Relaxed crystal structures

Y2Rh3Sn5 (Cmc21), relaxed in PBE:
{"group": "Cmc2_1", "cell": {"a": 4.452, "b": 26.567, "c": 7.244}, "sites": [["Y", "4a", 0, 0.0241, 0], ["Y", "4a", 0, 0.3281, 0.0209], ["Rh", "4a", 0, 0.106, 0.7457], ["Rh", "4a", 0, 0.2773, 0.5287], ["Rh", "4a", 0, 0.4499, 0.7792], ["Sn", "4a", 0, 0.0964, 0.3736], ["Sn", "4a", 0, 0.205, 0.8128], ["Sn", "4a", 0, 0.2097, 0.2412], ["Sn", "4a", 0, 0.3798, 0.496], ["Sn", "4a", 0, 0.4525, 0.1632]]}

Y2RhSi3 (P6/mmm), relaxed in PBE:
{"group": "P6/mmm", "cell": {"a": 8.171, "c": 3.988}, "sites": [["Y", "1a", 0, 0, 0], ["Y", "3f", 0.5, 0, 0], ["Rh", "2d", "1/3", "2/3", 0.5], ["Si", "6m", 0.1667, 0.3334, 0.5]]}

YRhAl (Pnma), relaxed in PBE:
{"group": "Pnma", "cell": {"a": 6.89, "b": 4.226, "c": 7.958}, "sites": [["Y", "4c", 0.0348, 0.25, 0.6808], ["Rh", "4c", 0.2676, 0.25, 0.3812], ["Al", "4c", 0.1386, 0.25, 0.0612]]}

YRhAl4 (Cmcm), relaxed in PBE:
{"group": "Cmcm", "cell": {"a": 4.185, "b": 15.802, "c": 6.625}, "sites": [["Y", "4c", 0, 0.1183, 0.25], ["Rh", "4c", 0, 0.7771, 0.25], ["Al", "8f", 0, 0.3148, 0.051], ["Al", "4c", 0, 0.9289, 0.25], ["Al", "4b", 0, 0.5, 0]]}

YSc4Rh (Cmcm), relaxed in PBE:
{"group": "Cmcm", "cell": {"a": 3.744, "b": 11.566, "c": 13.067}, "sites": [["Y", "4c", 0, 0.7434, 0.25], ["Sc", "8f", 0, 0.4495, 0.1235], ["Sc", "8f", 0, 0.1601, 0.0529], ["Rh", "4c", 0, 0.0438, 0.25]]}

Sc5Rh (Cmcm), relaxed in PBE:
{"group": "Cmcm", "cell": {"a": 3.527, "b": 11.323, "c": 13.454}, "sites": [["Sc", "4c", 0, 0.7382, 0.25], ["Sc", "8f", 0, 0.4382, 0.1268], ["Sc", "8f", 0, 0.1618, 0.0598], ["Rh", "4c", 0, 0.0487, 0.25]]}

YSc3Rh (Pbcm), relaxed in PBE:
{"group": "Pbcm", "cell": {"a": 6.048, "b": 6.672, "c": 11.854}, "sites": [["Y", "4c", 0.0853, 0.25, 0], ["Sc", "8e", 0.5734, 0.1134, 0.1139], ["Sc", "4d", 0.1215, 0.9659, 0.25], ["Rh", "4d", 0.7095, 0.8218, 0.25]]}

YSc6Rh2 (C2/c), relaxed in PBE:
{"group": "C2/c", "cell": {"a": 20.548, "b": 6.027, "c": 6.655, "beta": 95.02}, "sites": [["Y", "4e", 0, 0.0844, 0.25], ["Sc", "8f", 0.0664, 0.574, 0.1308], ["Sc", "8f", 0.1419, 0.1314, 0.0032], ["Sc", "8f", 0.2276, 0.5706, 0.1755], ["Rh", "8f", 0.1474, 0.7117, 0.8654]]}

Sc4Rh (P21/c), no spin, relaxed in PBE:
{"group": "P2_1/c", "cell": {"a": 11.675, "b": 5.919, "c": 6.54, "beta": 99.18}, "sites": [["Sc", "4e", 0.0666, 0.8396, 0.1945], ["Sc", "4e", 0.1646, 0.3267, 0.0889], ["Sc", "4e", 0.3058, 0.8827, 0.9752], ["Sc", "4e", 0.4584, 0.3202, 0.1695], ["Rh", "4e", 0.3106, 0.4581, 0.8401]]}

YSc7Rh2 (Pc), relaxed in PBE:
{"group": "Pc", "cell": {"a": 11.79, "b": 6.001, "c": 6.581, "beta": 99.06}, "sites": [["Y", "2a", 0.066, 0.5864, 0.194], ["Sc", "2a", 0.1722, 0.0708, 0.0956], ["Sc", "2a", 0.3137, 0.6349, 0.9827], ["Sc", "2a", 0.4616, 0.0694, 0.1748], ["Sc", "2a", 0.9293, 0.9147, 0.8065], ["Sc", "2a", 0.8274, 0.4253, 0.9109], ["Sc", "2a", 0.6929, 0.8665, 0.0269], ["Sc", "2a", 0.5431, 0.4301, 0.8344], ["Rh", "2a", 0.3178, 0.2116, 0.8487], ["Rh", "2a", 0.6878, 0.2873, 0.1619]]}
